Relaxed surfaces of Zn9Te10Be2As2Mn2 (P42/nmc)

Miller indices refer to the conventional cell with roughly a = 4.2 Å, c = 71.9 Å. A slab's termination, or an adsorbate's site, needn't be the most stable one. Unless it was free, the lattice is the bulk crystal's, which may come from another functional.

A (100) slab (12 As, 12 Be, 12 Mn, 60 Te and 54 Zn atoms), relaxed in r2SCAN+rVV10 with the first 50 atoms held:
150
Lattice="4.2098 0 0 0 71.9154 0 0 0 24.8045" pbc="T T F"
Zn 2.105 3.109 11.35
Te 0 4.675 11.35
Zn 2.105 8.903 11.35
Te 0 10.457 11.35
Zn 2.105 15.112 11.35
As 0 16.528 11.35
Mn 2.105 18.052 11.35
Te 0 22.392 11.35
Zn 2.105 23.945 11.35
Te 0 28.62 11.35
Be 2.105 29.951 11.35
Te 0 34.402 11.35
Zn 2.105 35.958 11.35
Te 0 40.633 11.35
Be 2.105 41.964 11.35
Te 0 46.415 11.35
Zn 2.105 47.97 11.35
As 0 52.486 11.35
Mn 2.105 53.863 11.35
Zn 2.105 56.803 11.35
Te 0 58.35 11.35
Zn 2.105 63.012 11.35
Te 0 64.578 11.35
Zn 2.105 68.806 11.35
Te 0 70.36 11.35
Zn 0 0 13.455
Te 2.105 1.555 13.455
Be 0 6.007 13.455
Te 2.105 7.338 13.455
Zn 0 12.012 13.455
Te 2.105 13.565 13.455
Mn 0 17.906 13.455
As 2.105 19.43 13.455
Zn 0 20.846 13.455
Te 2.105 25.501 13.455
Zn 0 27.054 13.455
Te 2.105 31.283 13.455
Zn 0 32.849 13.455
Te 2.105 37.513 13.455
Zn 0 39.067 13.455
Te 2.105 43.296 13.455
Zn 0 44.861 13.455
Te 2.105 49.523 13.455
Zn 0 51.07 13.455
Mn 0 54.01 13.455
As 2.105 55.387 13.455
Zn 0 59.903 13.455
Te 2.105 61.458 13.455
Be 0 65.909 13.455
Te 2.105 67.24 13.455
Te 0 10.58 6.861
As 0 16.694 6.947
Te 0 22.233 6.863
Te 0 34.238 6.895
Te 0 46.24 6.891
Te 0 58.437 6.921
Te 0 70.492 6.868
Te 0 28.605 6.983
Te 0 40.617 6.984
Te 0 4.815 7.1
As 0 52.452 7.147
Te 0 64.727 7.096
Mn 2.105 18.14 7.229
Mn 2.105 53.596 7.459
Zn 2.105 9.323 7.613
Zn 2.105 23.503 7.608
Zn 2.105 35.514 7.628
Zn 2.105 47.509 7.638
Zn 2.105 69.232 7.616
Zn 2.105 3.499 7.713
Zn 2.105 15.532 7.702
Be 2.105 29.602 7.704
Be 2.105 41.614 7.706
Zn 2.105 63.414 7.707
Zn 2.105 57.269 7.816
Zn 0 11.901 9.117
Zn 0 20.942 9.15
Zn 0 59.813 9.145
Zn 0 71.806 9.129
Be 0 5.992 9.232
Te 2.105 13.506 9.246
Mn 0 17.916 9.212
Te 2.105 25.512 9.217
Zn 0 27.119 9.152
Zn 0 32.928 9.156
Te 2.105 37.531 9.224
Zn 0 39.136 9.154
Zn 0 44.94 9.156
Te 2.105 49.512 9.245
Zn 0 51.105 9.172
Mn 0 53.979 9.243
Be 0 65.897 9.235
Te 2.105 1.48 9.27
Te 2.105 7.347 9.254
As 2.105 19.502 9.296
Te 2.105 31.335 9.337
Te 2.105 43.347 9.339
As 2.105 55.37 9.292
Te 2.105 61.394 9.265
Te 2.105 67.252 9.253
Te 0 4.622 15.467
As 0 16.456 15.508
Te 0 34.478 15.534
Te 0 46.479 15.539
As 0 52.503 15.512
Te 0 64.526 15.466
Zn 2.105 3.029 15.648
Te 0 10.445 15.587
Mn 2.105 18.042 15.592
Te 0 22.452 15.559
Te 0 28.611 15.551
Be 2.105 29.966 15.572
Te 0 40.621 15.552
Be 2.105 41.976 15.569
Mn 2.105 53.894 15.561
Zn 2.105 56.768 15.632
Te 0 58.36 15.559
Zn 2.105 62.933 15.648
Te 0 70.342 15.581
Zn 2.105 8.838 15.653
Zn 2.105 15.016 15.655
Zn 2.105 24.057 15.688
Zn 2.105 36.067 15.675
Zn 2.105 48.06 15.66
Zn 2.105 68.738 15.65
Zn 0 50.605 16.989
Be 0 6.356 17.1
Zn 0 20.426 17.102
Zn 0 32.458 17.092
Zn 0 44.459 17.097
Be 0 66.259 17.098
Zn 0 0.444 17.176
Zn 0 12.454 17.197
Zn 0 26.635 17.191
Zn 0 38.641 17.188
Zn 0 60.363 17.166
Mn 0 54.277 17.345
Mn 0 17.817 17.576
Te 2.105 31.143 17.705
Te 2.105 43.146 17.708
As 2.105 55.42 17.657
Te 2.105 7.352 17.821
Te 2.105 67.256 17.82
Te 2.105 1.72 17.909
Te 2.105 13.725 17.941
As 2.105 19.264 17.858
Te 2.105 25.377 17.943
Te 2.105 37.382 17.937
Te 2.105 49.436 17.883
Te 2.105 61.633 17.913

A (101) slab (12 As, 12 Be, 12 Mn, 60 Te and 54 Zn atoms, net moment 0.2 μB), relaxed in r2SCAN+rVV10 with the first 56 atoms held:
150
Lattice="4.2098 0 0 0 72.0385 0 0 0 26.8878" pbc="T T F"
Mn 0 17.629 11.343
As 0 52.273 11.262
Mn 2.105 53.648 11.343
As 2.105 19.15 11.432
Zn 0 20.564 11.514
Zn 2.105 56.583 11.514
Te 0 58.127 11.605
Te 2.105 25.211 11.786
Zn 0 26.762 11.877
Zn 2.105 62.781 11.877
Te 0 64.344 11.969
Te 2.105 30.983 12.124
Zn 0 32.546 12.216
Zn 2.105 68.566 12.216
Te 0 70.117 12.307
Te 2.105 37.203 12.488
Zn 2.105 2.735 12.579
Zn 0 38.754 12.579
Te 0 4.298 12.671
Te 2.105 42.976 12.826
Zn 2.105 8.519 12.918
Zn 0 44.538 12.918
Te 0 10.07 13.009
Te 2.105 49.192 13.19
Zn 2.105 14.717 13.281
Zn 0 50.736 13.281
As 0 16.131 13.363
Mn 2.105 17.652 13.452
Mn 0 53.671 13.452
As 2.105 55.047 13.533
Te 0 21.985 13.706
Zn 2.105 23.535 13.797
Zn 0 59.555 13.797
Te 2.105 61.107 13.888
Te 0 28.202 14.07
Be 2.105 29.531 14.148
Be 0 65.55 14.148
Te 2.105 66.88 14.226
Te 0 33.975 14.408
Zn 2.105 35.527 14.499
Zn 0 71.546 14.499
Te 2.105 1.061 14.59
Be 0 5.504 14.85
Te 0 40.194 14.772
Be 2.105 41.523 14.85
Te 2.105 6.833 14.928
Te 0 45.967 15.11
Zn 0 11.5 15.201
Zn 2.105 47.519 15.201
Te 2.105 13.05 15.292
Mn 0 17.383 15.545
As 0 52.027 15.465
Mn 2.105 53.402 15.545
As 2.105 18.904 15.634
Zn 0 20.318 15.717
Zn 2.105 56.337 15.717
As 2.105 19.322 6.895
Mn 0 17.944 7.201
Te 0 58.493 7.187
Te 2.105 25.362 7.288
Te 0 64.739 7.729
Te 0 70.506 7.84
Zn 0 20.379 7.906
Te 2.105 31.095 7.871
Te 2.105 37.337 8.007
Zn 2.105 57.275 8.002
Zn 0 26.569 8.115
Zn 2.105 63.397 8.263
Te 0 4.68 8.431
Te 0 10.44 8.516
Zn 2.105 69.209 8.512
Zn 0 32.368 8.56
Te 2.105 43.072 8.566
Zn 0 38.546 8.825
Te 2.105 49.33 8.751
Zn 2.105 3.337 8.971
As 0 16.356 9.096
Mn 2.105 18.079 9.139
Zn 2.105 9.139 9.198
Zn 0 44.343 9.25
As 2.105 55.284 9.339
Te 0 22.324 9.529
Zn 2.105 23.923 9.469
Mn 0 54.095 9.531
Zn 0 59.726 9.492
Zn 2.105 15.188 9.582
Zn 0 50.447 9.694
Te 2.105 61.29 9.704
Te 0 28.441 9.875
Be 2.105 29.792 9.933
Be 0 65.788 9.934
Te 2.105 67.135 10.03
Te 0 34.296 10.233
Zn 2.105 35.885 10.187
Zn 0 71.693 10.175
Te 2.105 1.227 10.406
Be 0 5.733 10.631
Te 0 40.429 10.576
Be 2.105 41.778 10.637
Te 2.105 7.082 10.732
Zn 0 11.598 10.859
Te 0 46.267 10.928
Zn 2.105 47.845 10.914
Te 2.105 13.177 11.121
Te 0 57.905 15.822
Te 2.105 24.968 16.017
Te 0 64.052 16.075
Zn 0 26.559 16.172
Te 2.105 30.796 16.238
Zn 2.105 62.458 16.162
Zn 0 32.368 16.512
Zn 2.105 68.251 16.506
Te 0 69.851 16.53
Te 2.105 36.975 16.714
Te 0 4.003 16.777
Zn 2.105 2.411 16.867
Zn 0 38.565 16.877
Te 2.105 42.786 16.938
Zn 2.105 8.209 17.209
Te 0 9.798 17.221
Zn 0 44.357 17.212
Te 2.105 48.912 17.414
Mn 2.105 17.239 17.514
Zn 2.105 22.823 17.462
Zn 0 59.815 17.545
Zn 2.105 14.406 17.602
As 0 15.904 17.556
Zn 0 50.529 17.579
Mn 0 53.675 17.59
As 2.105 54.878 17.685
Be 2.105 28.961 17.763
Be 0 65.687 17.811
Te 0 21.509 18.085
Zn 2.105 34.864 18.189
Zn 0 71.775 18.241
Te 0 27.929 18.42
Mn 2.105 52.25 18.366
Te 2.105 61.033 18.356
Be 0 5.644 18.51
Be 2.105 40.96 18.472
Te 2.105 66.638 18.584
Te 0 33.553 18.844
Zn 0 11.721 18.943
Zn 2.105 46.811 18.905
Te 2.105 0.962 19.045
Te 0 39.926 19.129
Te 2.105 6.591 19.284
As 0 52.038 19.543
Te 0 45.504 19.563
Te 2.105 12.922 19.757

A (102) slab (12 As, 12 Be, 12 Mn, 60 Te and 54 Zn atoms, net moment 1 μB), relaxed in r2SCAN+rVV10 with the first 56 atoms held:
150
Lattice="4.2098 0 0 0 72.4066 0 0 0 26.8519" pbc="T T F"
Te 2.105 0.076 11.169
Te 2.105 36.279 11.169
Zn 0 37.823 11.349
Zn 2.105 55.684 11.321
Te 0 21.017 11.501
Te 0 57.22 11.501
Be 0 4.497 11.686
Zn 2.105 22.559 11.682
Te 2.105 5.819 11.841
Te 2.105 42.023 11.841
Zn 0 43.578 12.023
Zn 2.105 61.85 12.043
Te 0 27.202 12.225
Te 0 63.405 12.225
Zn 0 10.462 12.385
Be 2.105 28.524 12.38
Te 2.105 12.005 12.565
Te 2.105 48.208 12.565
Zn 0 49.744 12.745
Zn 2.105 67.605 12.717
Te 0 32.945 12.898
Te 0 69.149 12.898
Mn 0 16.316 13.07
Zn 2.105 34.49 13.078
Mn 0 52.664 13.087
As 2.105 17.829 13.247
As 2.105 54.032 13.247
Zn 2.105 1.375 13.44
Zn 0 19.236 13.412
Te 0 2.93 13.622
Te 0 39.133 13.622
Be 2.105 40.456 13.777
Zn 0 58.518 13.772
Te 2.105 23.859 13.953
Te 2.105 60.062 13.953
Zn 2.105 7.13 14.114
Zn 0 25.402 14.134
Te 0 8.673 14.294
Te 0 44.876 14.294
Zn 2.105 46.421 14.475
Be 0 64.483 14.471
Te 2.105 29.602 14.626
Te 2.105 65.805 14.626
Zn 2.105 13.296 14.836
Zn 0 31.157 14.808
As 0 14.703 15
As 0 50.906 15
Mn 2.105 16.216 15.178
Mn 2.105 52.274 15.161
Zn 0 70.448 15.169
Te 2.105 35.79 15.35
Te 2.105 71.993 15.35
Zn 0 37.333 15.531
Zn 2.105 55.194 15.502
Te 0 20.527 15.682
Te 0 56.73 15.682
Te 0 21.514 6.882
Te 0 57.83 7.114
Te 2.105 6.51 7.455
Te 2.105 42.279 7.664
Zn 2.105 22.564 7.903
Te 0 27.701 7.896
Zn 2.105 56.567 7.86
Be 0 5.476 7.997
Te 0 64.038 8.012
Te 2.105 12.709 8.152
Te 2.105 48.616 8.171
Te 0 33.308 8.45
Zn 0 43.479 8.399
Zn 2.105 62.666 8.468
Te 0 69.818 8.465
Zn 0 19.633 8.626
Zn 0 11.385 8.736
Be 2.105 28.603 8.724
As 2.105 18.221 9.075
As 2.105 54.503 9.083
Zn 2.105 68.466 9.064
Zn 0 49.661 9.179
Mn 0 53.304 9.209
Zn 2.105 34.484 9.334
Te 0 3.502 9.364
Te 0 39.447 9.373
Zn 0 58.934 9.481
Be 2.105 40.742 9.607
Zn 2.105 2.1 9.723
Te 2.105 24.362 9.753
Te 2.105 60.483 9.788
Zn 2.105 7.616 9.89
Zn 0 25.956 9.864
Te 0 9.173 10.084
Te 0 45.401 10.13
Zn 2.105 46.954 10.212
Be 0 64.958 10.272
Te 2.105 66.304 10.444
Zn 2.105 13.77 10.548
Te 2.105 30.14 10.55
Zn 0 31.738 10.527
Mn 0 18.154 10.666
As 0 51.406 10.848
As 0 15.21 10.902
Mn 2.105 16.584 10.938
Zn 0 70.838 10.873
Mn 2.105 52.785 11.022
Be 0 3.955 15.921
Te 2.105 5.319 15.99
Zn 2.105 22.124 15.96
Te 2.105 41.627 15.956
Zn 0 43.231 16.327
Zn 2.105 61.286 16.302
Te 0 62.877 16.307
Te 0 26.7 16.407
Be 2.105 28.037 16.572
Zn 0 9.793 16.702
Te 2.105 11.402 16.693
Te 2.105 47.694 16.769
Zn 0 49.304 17.026
Zn 2.105 67.074 16.985
Zn 0 18.46 17.141
Te 0 32.521 17.081
Te 0 68.645 17.094
Mn 0 52.426 17.214
Mn 0 15.565 17.377
Zn 2.105 34.061 17.35
Be 2.105 39.782 17.367
As 2.105 53.621 17.385
As 2.105 17.288 17.534
Zn 0 58.545 17.511
Zn 2.105 1.018 17.669
Te 0 2.549 17.814
Zn 0 24.518 17.771
Zn 2.105 7.061 17.87
Te 0 38.726 17.934
Mn 2.105 50.969 17.919
Be 0 64.421 18.13
Zn 2.105 45.539 18.159
Te 2.105 23.18 18.363
Zn 0 30.325 18.392
Te 2.105 59.71 18.392
Zn 2.105 13.202 18.467
Te 0 8.229 18.774
Te 2.105 28.961 18.839
Te 0 44.182 18.754
Zn 0 70.55 18.865
Te 2.105 65.317 18.951
As 0 50.686 19.08
Zn 0 36.44 19.166
Mn 2.105 15.584 19.326
As 0 14.196 19.546
Te 2.105 71.705 19.698
Te 2.105 35.15 19.763
